Relaxed structures from a DFT study of a vacancy of Pt in free-standing monolayer 1T-PtS2

They can include metastable forms and reference structures, such as a clean host or a free molecule. Learned potentials proposed many of the starting structures, and made any amorphous part.

A slab (Pt24S50, charge -1, net moment 3 μB), relaxed in HSE06:
74
Lattice="17.6268 0 0 -8.8134 15.2653 0 0 0 18" pbc="T T F"
S 15.617 1.164 7.545
S 0.01 4.048 7.743
S 0.001 10.176 7.745
S 5.312 13.232 7.741
S 1.827 1.006 7.791
S 5.276 1.026 7.794
S 8.811 1.031 7.779
S 12.327 1.02 7.755
S 3.527 4.05 7.791
S 7.042 4.07 7.81
S 10.565 4.077 7.79
S 14.094 4.079 7.754
S -1.77 7.118 7.754
S 1.771 7.112 7.752
S 5.295 7.119 7.789
S 8.808 7.131 7.809
S 12.325 7.119 7.776
S -3.538 10.183 7.777
S 3.539 10.174 7.752
S 7.068 10.185 7.79
S 10.562 10.186 7.793
S -5.308 13.242 7.82
S -1.774 13.238 7.778
S 1.764 13.24 7.755
S 8.856 13.198 7.801
Pt 14.135 0.009 8.945
Pt 15.874 3.019 8.949
Pt 7.045 -0.002 9.009
Pt 10.582 0.001 8.992
Pt 1.741 3.016 9.001
Pt 5.276 3.045 9.033
Pt 12.345 3.049 8.987
Pt 8.811 3.053 9.021
Pt -0.001 6.091 8.967
Pt 3.519 6.096 8.999
Pt 7.047 6.108 9.029
Pt 10.575 6.108 9.02
Pt 14.103 6.101 8.99
Pt -5.29 9.165 9.007
Pt -1.762 9.157 8.978
Pt 1.766 9.157 8.969
Pt 5.293 9.169 8.999
Pt 8.813 9.174 9.032
Pt -3.531 12.216 9.013
Pt 0.002 12.212 8.979
Pt 3.538 12.219 8.967
Pt 7.071 12.247 8.998
Pt -7.06 12.247 9.054
Pt -5.322 15.257 9.052
S 7.05 2.026 10.245
S 10.587 2.028 10.223
S 14.121 2.023 10.18
S -0.044 2.091 10.216
S -1.751 5.083 10.206
S 1.745 5.08 10.208
S 5.274 5.091 10.247
S 12.35 5.083 10.221
S -3.513 8.147 10.22
S 0.004 8.134 10.189
S 3.518 8.145 10.209
S 10.584 8.148 10.244
S 7.041 8.152 10.246
S -5.28 11.185 10.244
S -1.752 11.188 10.209
S 1.771 11.194 10.19
S 5.287 11.214 10.208
S -3.515 14.245 10.245
S 0.003 14.233 10.222
S 3.54 14.239 10.206
S 7.01 14.271 10.189
S 3.502 2.034 10.259
S 8.812 5.089 10.253
S 8.802 11.217 10.257
S -6.801 14.106 10.455

A slab (Pt24S50, charge -2), relaxed in r2SCAN+rVV10:
74
Lattice="17.6178 0 0 -8.8089 15.2574 0 0 0 18" pbc="T T F"
S 15.637 1.24 7.377
S 12.369 0.997 7.717
S 0.038 4.064 7.702
S 14.054 4.131 7.657
S -1.784 7.141 7.714
S 1.771 7.107 7.73
S 12.285 7.167 7.742
S 3.522 10.136 7.724
S -0.011 10.178 7.726
S 1.775 13.228 7.728
S 5.32 13.158 7.663
S 1.865 0.978 7.811
S 5.29 1.011 7.82
S 8.842 1.02 7.773
S 3.548 4.04 7.777
S 7.058 4.051 7.796
S 10.561 4.084 7.757
S 5.293 7.082 7.759
S 8.801 7.134 7.792
S 7.036 10.116 7.766
S -3.566 10.215 7.769
S 10.489 10.282 7.827
S -1.783 13.236 7.797
S -5.35 13.266 7.91
S 8.686 13.651 8.211
Pt 14.228 0 8.8
Pt 12.36 3.046 8.939
Pt -1.763 3.067 8.854
Pt 3.544 12.19 8.943
Pt 7.076 -0.001 9.045
Pt 1.735 3.005 9
Pt 8.83 3.045 9.028
Pt -3.539 6.127 8.957
Pt -0.009 6.096 8.95
Pt 3.51 6.079 9.001
Pt 7.044 6.089 9.03
Pt 10.568 6.114 9.015
Pt 1.751 9.144 8.972
Pt 5.265 9.12 9
Pt -1.778 9.169 8.974
Pt 12.294 9.207 9.015
Pt 0.01 12.209 8.987
Pt 7.015 12.151 8.999
Pt 1.826 15.25 8.986
Pt 3.538 0.007 9.148
Pt 5.284 3.04 9.051
Pt 8.785 9.165 9.057
Pt -3.542 12.227 9.062
Pt -7.114 12.323 9.2
S 7.481 14.349 9.787
S 14.163 1.999 10.091
S 10.63 2.019 10.233
S -0.085 2.103 10.19
S -1.769 5.086 10.182
S 1.725 5.092 10.225
S 12.354 5.074 10.205
S -0.021 8.138 10.206
S 3.486 8.125 10.242
S -3.538 8.168 10.229
S -1.744 11.188 10.244
S 1.777 11.189 10.209
S 5.243 11.152 10.234
S 3.661 14.224 10.174
S 7.077 2.026 10.288
S 3.5 2.065 10.3
S 5.27 5.087 10.272
S 8.82 5.08 10.276
S 7.017 8.119 10.277
S 10.568 8.152 10.273
S -5.322 11.211 10.284
S 8.735 11.187 10.337
S -3.45 14.236 10.345
S 0.064 14.223 10.26
S -6.746 14.163 10.623

A slab (Pt24S50, charge -2, net moment 2 μB), relaxed in r2SCAN+rVV10:
74
Lattice="17.6178 0 0 -8.8089 15.2574 0 0 0 18" pbc="T T F"
S 1.9 1.098 7.663
S 15.714 1.1 7.664
S -1.77 7.109 7.739
S 1.77 7.109 7.739
S -3.538 10.171 7.74
S 0 10.172 7.718
S 3.538 10.171 7.739
S 8.809 13.062 7.665
S -1.769 13.237 7.739
S 1.768 13.237 7.739
S 5.28 1.026 7.754
S 8.809 1.036 7.753
S 12.338 1.026 7.754
S -0.001 4.041 7.751
S 3.529 4.061 7.753
S 7.047 4.069 7.782
S 10.57 4.069 7.781
S 14.09 4.061 7.754
S 5.301 7.111 7.752
S 8.809 7.12 7.782
S 12.316 7.111 7.753
S 7.057 10.171 7.753
S 10.561 10.171 7.754
S -5.31 13.237 7.751
S 5.31 13.238 7.75
Pt 3.477 0.001 8.997
Pt 7.041 0.001 8.997
Pt 10.577 0 8.997
Pt 14.14 0 8.999
Pt -1.74 3.014 8.999
Pt 1.739 3.014 8.998
Pt 5.271 3.044 9.015
Pt 12.346 3.044 9.014
Pt 8.809 3.05 9.023
Pt -3.521 6.098 8.997
Pt 0 6.088 8.979
Pt 3.521 6.099 8.997
Pt 7.046 6.104 9.023
Pt 10.572 6.104 9.023
Pt -5.288 9.16 8.998
Pt -1.763 9.154 8.971
Pt 1.763 9.154 8.97
Pt 5.288 9.16 8.997
Pt 8.809 9.17 9.016
Pt -7.069 12.244 8.999
Pt -3.537 12.214 8.981
Pt 0 12.208 8.97
Pt 3.537 12.214 8.979
Pt 7.07 12.245 8.998
S 3.499 2.021 10.245
S 14.118 2.021 10.246
S -1.752 5.088 10.241
S 1.752 5.088 10.241
S -3.508 8.147 10.241
S 0 8.138 10.212
S 3.508 8.147 10.241
S -5.28 11.197 10.242
S -1.761 11.189 10.213
S 1.762 11.189 10.212
S 5.28 11.197 10.24
S 8.809 11.216 10.246
S -3.529 14.233 10.24
S 0 14.223 10.241
S 3.528 14.231 10.241
S 7.041 2.022 10.255
S 10.577 2.021 10.255
S 0 2.202 10.336
S 5.271 5.087 10.255
S 8.809 5.086 10.276
S 12.347 5.087 10.255
S 7.038 8.149 10.255
S 10.579 8.149 10.256
S -6.904 14.158 10.336
S 6.904 14.157 10.337

A slab (Pt24S50, charge -2, net moment 2 μB), relaxed in HSE06:
74
Lattice="17.6268 0 0 -8.8134 15.2653 0 0 0 18" pbc="T T F"
S 1.918 1.107 7.676
S 15.707 1.109 7.676
S 0 10.177 7.73
S 8.814 13.051 7.678
S 5.289 1.03 7.77
S 8.814 1.038 7.772
S 12.339 1.03 7.771
S 0 4.045 7.769
S 3.537 4.065 7.769
S 7.053 4.072 7.801
S 10.574 4.072 7.801
S 14.09 4.065 7.77
S -1.772 7.112 7.752
S 1.772 7.112 7.752
S 5.305 7.114 7.771
S 8.813 7.122 7.801
S 12.321 7.114 7.772
S -3.541 10.175 7.753
S 3.541 10.175 7.753
S 7.062 10.17 7.771
S 10.565 10.17 7.771
S -5.311 13.243 7.77
S -1.769 13.244 7.752
S 1.769 13.244 7.753
S 5.311 13.243 7.77
Pt 3.49 0 8.996
Pt 7.045 0 8.993
Pt 10.582 0 8.994
Pt 14.136 0 8.997
Pt -1.745 3.023 8.996
Pt 1.745 3.024 8.995
Pt 5.276 3.046 9.012
Pt 12.351 3.046 9.013
Pt 8.813 3.052 9.023
Pt -3.523 6.101 8.993
Pt 0 6.093 8.975
Pt 3.523 6.101 8.993
Pt 7.05 6.107 9.023
Pt 10.577 6.107 9.023
Pt -5.291 9.164 8.994
Pt -1.764 9.159 8.964
Pt 1.764 9.159 8.964
Pt 5.291 9.164 8.994
Pt 8.813 9.173 9.014
Pt -7.067 12.242 8.997
Pt -3.537 12.219 8.976
Pt 0 12.214 8.964
Pt 3.537 12.219 8.976
Pt 7.068 12.243 8.997
S 3.504 2.023 10.221
S 7.045 2.021 10.235
S 10.582 2.022 10.235
S 14.123 2.023 10.222
S -1.753 5.097 10.218
S 1.753 5.097 10.217
S 5.273 5.09 10.234
S 12.354 5.091 10.235
S 0 8.144 10.186
S -3.508 8.151 10.215
S 3.508 8.151 10.215
S 7.041 8.153 10.235
S 10.585 8.153 10.235
S -5.275 11.199 10.219
S -1.76 11.193 10.186
S 1.76 11.193 10.186
S 5.276 11.199 10.219
S 8.814 11.219 10.223
S -3.524 14.236 10.218
S 0 14.228 10.215
S 3.523 14.235 10.219
S 0 2.225 10.323
S 8.813 5.088 10.257
S -6.887 14.154 10.323
S 6.887 14.153 10.324

A slab (Pt24S50), relaxed in HSE06:
74
Lattice="17.6268 0 0 -8.8134 15.2653 0 0 0 18" pbc="T T F"
S 15.593 1.181 7.267
S 12.365 0.97 7.699
S 0.117 4.144 7.654
S 14.162 4.082 7.699
S -1.763 7.153 7.743
S 1.79 7.167 7.748
S 3.508 10.142 7.748
S 5.289 13.103 7.654
S 1.743 13.225 7.743
S 8.808 1.007 7.787
S 3.602 4.132 7.785
S 7.077 4.053 7.798
S 10.606 4.061 7.771
S 5.325 7.11 7.766
S 8.848 7.12 7.798
S 12.351 7.145 7.788
S 7.042 10.091 7.784
S -3.579 10.242 7.819
S -0.029 10.2 7.764
S -1.84 13.254 7.819
S 5.179 1.039 7.87
S 10.509 10.271 7.87
S -5.435 13.322 8.007
S 1.413 1.022 8.232
S 8.642 13.542 8.231
Pt -1.668 2.987 8.739
Pt 5.399 15.227 8.739
Pt 12.407 3.02 8.913
Pt 0.02 6.138 8.943
Pt 3.515 12.19 8.943
Pt 7.015 0.019 9.035
Pt 8.848 3.041 9.011
Pt 1.842 3.19 9
Pt -3.491 6.085 8.964
Pt 7.08 6.097 9.009
Pt 10.61 6.093 9.011
Pt 3.552 6.152 9
Pt 5.268 9.124 9
Pt -1.791 9.183 8.988
Pt 1.74 9.179 8.99
Pt 12.31 9.191 9.036
Pt 6.978 12.087 9
Pt -0.029 12.235 8.988
Pt 1.804 15.256 8.963
Pt 5.305 3.086 9.056
Pt 8.799 9.139 9.056
Pt -3.588 12.255 9.086
Pt 3.421 0.049 9.262
Pt 10.487 12.289 9.261
S 0.178 1.735 9.769
S 7.407 14.255 9.769
S 14.254 1.954 9.993
S -1.689 5.005 10.13
S 3.64 14.237 10.13
S 10.66 2.022 10.18
S 12.398 5.033 10.18
S 8.848 5.075 10.235
S 1.777 5.186 10.215
S -3.532 8.131 10.212
S -0.029 8.156 10.201
S 3.495 8.167 10.233
S 5.218 11.144 10.215
S -1.786 11.215 10.228
S 1.742 11.223 10.201
S 0.012 14.269 10.211
S 7.077 2.05 10.256
S 3.531 2.173 10.347
S 5.312 5.134 10.251
S 7.03 8.109 10.251
S 10.582 8.122 10.256
S 8.704 11.132 10.346
S -5.343 11.193 10.3
S -3.545 14.306 10.3
S -6.774 14.094 10.733

A slab (Pt24S50, charge -1, net moment 1 μB), relaxed in HSE06:
74
Lattice="17.6268 0 0 -8.8134 15.2653 0 0 0 18" pbc="T T F"
S 15.618 1.222 7.344
S 12.376 0.988 7.725
S 0.074 4.107 7.69
S 14.099 4.12 7.688
S 1.782 7.137 7.745
S -1.78 7.155 7.732
S 3.518 10.141 7.743
S -0.018 10.193 7.748
S 5.304 13.135 7.67
S 1.764 13.232 7.745
S 8.838 1.018 7.794
S 3.587 4.085 7.793
S 7.075 4.054 7.814
S 10.586 4.077 7.779
S 5.311 7.096 7.777
S 8.824 7.128 7.809
S 12.317 7.162 7.776
S 7.038 10.104 7.786
S -3.575 10.232 7.797
S -1.806 13.25 7.816
S 5.259 1.029 7.854
S 10.499 10.274 7.853
S 1.708 0.995 8.012
S -5.388 13.294 7.962
S 8.649 13.587 8.225
Pt -1.719 3.041 8.812
Pt 5.408 15.251 8.776
Pt 12.386 3.039 8.932
Pt 0.001 6.124 8.941
Pt 3.531 12.192 8.944
Pt 7.058 0.009 9.041
Pt 8.846 3.045 9.026
Pt 1.792 3.104 9
Pt -3.521 6.117 8.96
Pt 3.531 6.115 9.001
Pt 7.063 6.094 9.026
Pt 10.591 6.108 9.017
Pt 5.266 9.122 9
Pt -1.786 9.183 8.975
Pt 1.746 9.164 8.975
Pt 12.303 9.205 9.022
Pt 6.994 12.115 9
Pt -0.005 12.226 8.984
Pt 1.82 15.258 8.979
Pt 5.303 3.063 9.06
Pt 8.793 9.154 9.057
Pt -3.561 12.246 9.069
Pt 3.494 0.032 9.188
Pt 10.503 12.309 9.224
S 7.441 14.283 9.776
S 0.008 1.974 9.987
S 14.207 1.981 10.039
S -1.738 5.068 10.147
S 3.648 14.229 10.147
S 10.649 2.02 10.204
S 1.744 5.148 10.208
S 12.378 5.06 10.185
S 3.489 8.148 10.224
S -3.537 8.163 10.208
S -0.026 8.154 10.187
S 5.232 11.147 10.214
S -1.762 11.206 10.222
S 1.761 11.206 10.192
S 0.045 14.248 10.225
S 7.086 2.036 10.269
S 3.52 2.117 10.311
S 5.29 5.112 10.256
S 8.837 5.081 10.253
S 7.023 8.117 10.258
S 10.577 8.144 10.256
S -5.333 11.212 10.276
S 8.723 11.161 10.33
S -3.482 14.27 10.313
S -6.752 14.138 10.656

A slab (Pt24S50, charge -2), relaxed in HSE06:
74
Lattice="17.6268 0 0 -8.8134 15.2653 0 0 0 18" pbc="T T F"
S 15.639 1.237 7.403
S 12.378 0.99 7.744
S 0.037 4.065 7.725
S 14.049 4.132 7.674
S -1.79 7.141 7.728
S 1.771 7.107 7.747
S 3.521 10.134 7.741
S -0.014 10.179 7.741
S 1.773 13.228 7.749
S 5.313 13.153 7.685
S 1.899 1.004 7.81
S 5.3 1.01 7.841
S 8.848 1.015 7.799
S 3.559 4.045 7.794
S 7.065 4.048 7.819
S 10.564 4.079 7.781
S 5.299 7.082 7.779
S 8.802 7.127 7.812
S 12.286 7.165 7.761
S 7.034 10.112 7.784
S -3.574 10.216 7.782
S 10.489 10.267 7.838
S -1.788 13.237 7.816
S -5.357 13.268 7.931
S 8.661 13.629 8.221
Pt 5.412 15.261 8.807
Pt 12.364 3.042 8.942
Pt -1.768 3.074 8.857
Pt -0.012 6.098 8.948
Pt 3.539 12.188 8.946
Pt 1.741 3.015 9
Pt 8.834 3.04 9.033
Pt 3.511 6.081 9
Pt 7.046 6.085 9.032
Pt 10.571 6.11 9.016
Pt 14.082 6.127 8.954
Pt 1.747 9.145 8.968
Pt 5.264 9.117 9
Pt -1.784 9.17 8.968
Pt 12.295 9.205 9.01
Pt 7.008 12.139 9
Pt 0.006 12.21 8.985
Pt -1.735 15.259 9.047
Pt 1.824 15.251 8.991
Pt 3.545 0.006 9.144
Pt 5.287 3.039 9.053
Pt 8.785 9.159 9.054
Pt -3.547 12.229 9.06
Pt 10.51 12.317 9.194
S 7.473 14.316 9.78
S 14.169 1.994 10.07
S 10.634 2.013 10.219
S -0.08 2.147 10.192
S -1.775 5.095 10.16
S 1.724 5.104 10.207
S 12.358 5.071 10.185
S -0.026 8.142 10.181
S 3.484 8.13 10.221
S -3.545 8.17 10.202
S 5.24 11.147 10.216
S -1.749 11.188 10.22
S 1.771 11.186 10.189
S 0.063 14.223 10.239
S 3.647 14.217 10.163
S 7.079 2.02 10.273
S 3.502 2.064 10.276
S 5.269 5.087 10.253
S 8.822 5.077 10.26
S 7.016 8.117 10.259
S 10.569 8.149 10.251
S -5.332 11.214 10.257
S 8.735 11.178 10.315
S -3.447 14.233 10.327
S -6.749 14.162 10.597

A slab (Pt24S50, charge +2, net moment 2 μB), relaxed in rev-vdW-DF2:
74
Lattice="17.756 0 0 -8.878 15.3771 0 0 0 18" pbc="T T F"
S 15.676 1.201 7.244
S 0.125 4.167 7.618
S 5.332 13.186 7.619
S 12.447 0.977 7.653
S 10.681 4.085 7.737
S 14.255 4.109 7.653
S -1.772 7.207 7.716
S 1.793 7.219 7.738
S 5.356 7.159 7.744
S 3.523 10.216 7.739
S 1.75 13.308 7.716
S 8.856 0.992 7.773
S 7.118 4.068 7.77
S 3.619 4.154 7.764
S 8.914 7.179 7.77
S 12.446 7.211 7.773
S 7.09 10.166 7.765
S -3.608 10.316 7.807
S -0.04 10.275 7.765
S -1.86 13.343 7.807
S 5.182 1.016 7.887
S 10.589 10.381 7.887
S -5.471 13.41 7.985
S 1.424 1.009 8.21
S 8.716 13.64 8.21
Pt -1.673 2.992 8.718
Pt 5.45 15.331 8.718
Pt 12.492 3.039 8.901
Pt 0.017 6.173 8.94
Pt 3.54 12.276 8.941
Pt 7.064 0.017 9.048
Pt 8.91 3.052 9
Pt 1.853 3.209 9
Pt -3.517 6.126 8.951
Pt 7.13 6.135 8.998
Pt 10.69 6.135 9
Pt 3.575 6.192 9
Pt -1.811 9.242 9
Pt 1.748 9.243 9.002
Pt 5.303 9.185 9
Pt 12.396 9.251 9.049
Pt 7.026 12.169 9.001
Pt -0.032 12.325 9
Pt 1.814 15.361 8.951
Pt 5.338 3.101 9.059
Pt 8.861 9.204 9.06
Pt -3.614 12.338 9.098
Pt 3.428 0.047 9.282
Pt 10.552 12.385 9.282
S 0.162 1.738 9.79
S 7.454 14.368 9.79
S 14.349 1.968 10.015
S -1.711 4.996 10.113
S 3.696 14.361 10.113
S 10.738 2.034 10.193
S 8.918 5.102 10.235
S 12.486 5.061 10.193
S 1.788 5.211 10.236
S -3.568 8.166 10.227
S -0.036 8.198 10.23
S 5.259 11.223 10.236
S 1.76 11.309 10.23
S 0.022 14.385 10.227
S 7.128 2.069 10.284
S 5.355 5.161 10.261
S 3.522 8.218 10.256
S 7.086 8.159 10.262
S 10.651 8.17 10.284
S -5.377 11.268 10.347
S -1.803 11.292 10.262
S -3.569 14.4 10.347
S 3.546 2.192 10.381
S 8.753 11.21 10.382
S -6.798 14.176 10.756

A slab (Pt24S50, charge +1, net moment 1 μB), relaxed in rev-vdW-DF2:
74
Lattice="17.756 0 0 -8.878 15.3771 0 0 0 18" pbc="T T F"
S 15.748 1.16 7.263
S 0.116 4.163 7.62
S 5.332 13.195 7.622
S 12.448 0.978 7.663
S 10.675 4.089 7.745
S 14.255 4.109 7.662
S -1.776 7.201 7.717
S 1.795 7.215 7.73
S 5.357 7.159 7.747
S 3.527 10.215 7.731
S 1.754 13.315 7.718
S 8.857 1.002 7.774
S 7.117 4.073 7.778
S 3.616 4.152 7.767
S 8.909 7.178 7.778
S 12.439 7.207 7.774
S 7.09 10.17 7.768
S -3.608 10.315 7.805
S -0.035 10.272 7.751
S -1.859 13.344 7.805
S 5.187 1.026 7.873
S 10.583 10.372 7.874
S -5.472 13.411 7.983
S 1.419 1.004 8.209
S 8.718 13.646 8.21
Pt -1.68 2.994 8.725
Pt 5.446 15.336 8.726
Pt 12.491 3.04 8.904
Pt 0.017 6.171 8.938
Pt 3.542 12.277 8.939
Pt 7.061 0.015 9.044
Pt 8.906 3.057 9.009
Pt 1.847 3.202 8.999
Pt -3.52 6.124 8.955
Pt 7.127 6.137 9.006
Pt 10.684 6.136 9.009
Pt 3.573 6.191 8.999
Pt -1.808 9.243 8.99
Pt 1.749 9.242 8.993
Pt 5.303 9.188 9
Pt 12.396 9.255 9.045
Pt 7.029 12.177 9.001
Pt -0.03 12.322 8.991
Pt 1.815 15.364 8.956
Pt 5.334 3.101 9.061
Pt 8.859 9.207 9.062
Pt -3.614 12.338 9.096
Pt 3.431 0.043 9.274
Pt 10.557 12.385 9.275
S 0.158 1.733 9.791
S 7.457 14.374 9.792
S 14.348 1.968 10.017
S -1.707 5.007 10.126
S 3.688 14.353 10.127
S 10.735 2.034 10.195
S 8.912 5.106 10.248
S 12.484 5.064 10.195
S 1.786 5.208 10.231
S -3.563 8.172 10.226
S -0.033 8.201 10.221
S 5.26 11.226 10.233
S 1.759 11.305 10.222
S 0.019 14.377 10.226
S 7.122 2.064 10.281
S 5.349 5.163 10.268
S 3.52 8.219 10.252
S 7.081 8.163 10.269
S 10.652 8.178 10.282
S -5.379 11.27 10.338
S -1.798 11.29 10.255
S -3.572 14.401 10.337
S 3.545 2.183 10.378
S 8.76 11.215 10.38
S -6.873 14.22 10.737

A slab (Pt24S50), relaxed in rev-vdW-DF2:
74
Lattice="17.756 0 0 -8.878 15.3771 0 0 0 18" pbc="T T F"
S 15.699 1.188 7.234
S 0.113 4.162 7.63
S 5.33 13.198 7.629
S 12.453 0.976 7.675
S 14.26 4.104 7.676
S -1.78 7.198 7.72
S 1.798 7.212 7.727
S 3.531 10.214 7.727
S -0.033 10.27 7.739
S 1.754 13.32 7.719
S 8.866 1.011 7.769
S 7.124 4.076 7.785
S 10.678 4.086 7.756
S 3.623 4.153 7.77
S 5.361 7.156 7.75
S 8.91 7.17 7.785
S 12.436 7.193 7.77
S 7.093 10.163 7.769
S -3.61 10.312 7.799
S -1.858 13.348 7.799
S 5.203 1.036 7.859
S 10.582 10.353 7.858
S -5.478 13.414 7.983
S 1.431 1.004 8.215
S 8.724 13.636 8.214
Pt -1.677 2.994 8.733
Pt 5.447 15.332 8.733
Pt 12.496 3.037 8.914
Pt 0.016 6.173 8.939
Pt 3.54 12.277 8.938
Pt 7.061 0.013 9.039
Pt 8.909 3.057 9.017
Pt 1.847 3.2 9.001
Pt -3.519 6.121 8.962
Pt 7.129 6.136 9.014
Pt 10.685 6.133 9.017
Pt 3.573 6.189 9.001
Pt -1.807 9.244 8.984
Pt 1.749 9.242 8.987
Pt 5.305 9.188 9
Pt 12.397 9.256 9.039
Pt 7.031 12.177 9
Pt -0.031 12.32 8.984
Pt 1.817 15.364 8.961
Pt 5.338 3.1 9.063
Pt 8.862 9.204 9.062
Pt -3.618 12.34 9.087
Pt 3.431 0.045 9.268
Pt 10.555 12.383 9.267
S 0.154 1.741 9.786
S 7.447 14.374 9.785
S 14.356 1.963 10.017
S -1.704 5.024 10.142
S 3.675 14.341 10.142
S 10.736 2.029 10.201
S 12.488 5.065 10.202
S 1.785 5.214 10.232
S -3.558 8.184 10.231
S -0.032 8.208 10.216
S 5.255 11.225 10.231
S -1.8 11.291 10.245
S 1.754 11.302 10.216
S 0.012 14.366 10.231
S 7.124 2.057 10.282
S 8.911 5.107 10.262
S 5.347 5.163 10.274
S 3.517 8.221 10.251
S 7.08 8.165 10.274
S 10.658 8.179 10.281
S -5.382 11.273 10.325
S -3.576 14.401 10.325
S 3.548 2.179 10.371
S 8.765 11.215 10.37
S -6.821 14.189 10.766

A slab (Pt24S50, charge -1, net moment 1 μB), relaxed in rev-vdW-DF2:
74
Lattice="17.756 0 0 -8.878 15.3771 0 0 0 18" pbc="T T F"
S 15.757 1.239 7.349
S 12.466 0.997 7.706
S 0.06 4.116 7.683
S 14.199 4.142 7.669
S -1.797 7.199 7.715
S 1.785 7.175 7.73
S 3.541 10.213 7.724
S -0.019 10.261 7.729
S 5.351 13.239 7.65
S 1.78 13.326 7.724
S 5.298 1.02 7.827
S 8.902 1.02 7.773
S 3.593 4.093 7.771
S 7.119 4.078 7.793
S 10.659 4.105 7.76
S 5.34 7.141 7.758
S 8.882 7.182 7.791
S 12.399 7.216 7.754
S 7.088 10.185 7.77
S -3.601 10.3 7.775
S 10.571 10.364 7.84
S -1.815 13.34 7.794
S 1.797 1.01 7.882
S -5.421 13.378 7.919
S 8.735 13.709 8.204
Pt -1.734 3.051 8.837
Pt 5.459 15.363 8.779
Pt 12.471 3.059 8.936
Pt -0.007 6.155 8.947
Pt 3.561 12.28 8.94
Pt 7.111 0.002 9.04
Pt 1.786 3.094 9
Pt 8.905 3.063 9.025
Pt 3.547 6.143 9
Pt 7.108 6.133 9.025
Pt -3.554 6.16 8.96
Pt 10.662 6.152 9.017
Pt -1.8 9.244 8.975
Pt 1.757 9.222 8.975
Pt 5.303 9.186 9
Pt 12.39 9.272 9.021
Pt 7.053 12.217 9
Pt -0.003 12.309 8.983
Pt 1.835 15.366 8.979
Pt 5.334 3.072 9.053
Pt 8.854 9.224 9.06
Pt -3.587 12.329 9.064
Pt 3.509 0.023 9.163
Pt 10.575 12.409 9.221
S 7.505 14.419 9.795
S 14.296 1.994 10.081
S -0.024 2.062 10.119
S 10.72 2.031 10.225
S -1.766 5.098 10.173
S 12.46 5.098 10.206
S 1.748 5.159 10.229
S -3.568 8.219 10.227
S -0.028 8.204 10.207
S 3.514 8.195 10.242
S 5.277 11.231 10.23
S -1.774 11.284 10.24
S 1.779 11.283 10.208
S 0.049 14.345 10.246
S 3.69 14.337 10.159
S 7.133 2.044 10.285
S 3.534 2.11 10.317
S 5.321 5.133 10.27
S 8.896 5.114 10.271
S 7.074 8.173 10.276
S 10.651 8.205 10.276
S -5.37 11.294 10.294
S 8.79 11.254 10.349
S -3.512 14.367 10.331
S -6.805 14.265 10.651

A slab (Pt24S50, charge -2), relaxed in rev-vdW-DF2:
74
Lattice="17.756 0 0 -8.878 15.3771 0 0 0 18" pbc="T T F"
S 15.75 1.25 7.365
S 12.466 1.005 7.714
S 0.039 4.092 7.698
S 14.165 4.158 7.653
S -1.798 7.196 7.712
S 1.786 7.162 7.729
S 12.383 7.222 7.741
S 3.55 10.218 7.725
S -0.01 10.258 7.726
S 1.789 13.332 7.729
S 5.364 13.264 7.665
S 1.86 0.967 7.829
S 5.325 1.018 7.823
S 8.908 1.028 7.774
S 3.573 4.068 7.781
S 7.109 4.082 7.799
S 10.642 4.116 7.757
S 5.334 7.138 7.761
S 8.869 7.191 7.793
S 7.093 10.199 7.766
S -3.592 10.295 7.77
S 10.572 10.365 7.827
S -1.797 13.339 7.801
S -5.388 13.369 7.911
S 8.766 13.764 8.206
Pt 14.339 -0.001 8.803
Pt -1.779 3.088 8.849
Pt 12.455 3.07 8.936
Pt -0.009 6.143 8.946
Pt 3.573 12.288 8.943
Pt 7.13 -0.002 9.048
Pt 1.746 3.024 9
Pt 8.897 3.069 9.029
Pt 3.537 6.126 9.001
Pt 7.099 6.137 9.031
Pt 10.651 6.162 9.014
Pt 14.19 6.173 8.954
Pt -1.791 9.239 8.973
Pt 1.765 9.216 8.971
Pt 5.308 9.194 9
Pt 12.392 9.278 9.015
Pt 0.011 12.305 8.987
Pt 7.074 12.253 8.999
Pt 1.839 15.37 8.987
Pt 5.325 3.064 9.056
Pt 8.854 9.239 9.058
Pt -3.569 12.321 9.066
Pt 3.564 0.003 9.153
Pt -7.17 12.418 9.197
S 7.538 14.475 9.793
S 14.271 2.017 10.09
S 10.712 2.036 10.231
S -0.092 2.094 10.172
S -1.781 5.121 10.179
S 1.737 5.128 10.221
S 12.45 5.113 10.201
S -3.564 8.229 10.228
S -0.019 8.198 10.203
S 3.515 8.188 10.241
S 5.286 11.242 10.234
S -1.756 11.273 10.245
S 1.792 11.276 10.208
S 3.691 14.338 10.173
S 7.132 2.041 10.29
S 3.524 2.08 10.303
S 5.31 5.128 10.273
S 8.889 5.121 10.276
S 7.074 8.185 10.276
S 10.651 8.216 10.272
S -5.363 11.299 10.287
S 8.805 11.278 10.335
S -3.482 14.347 10.349
S 0.063 14.334 10.26
S -6.794 14.265 10.635
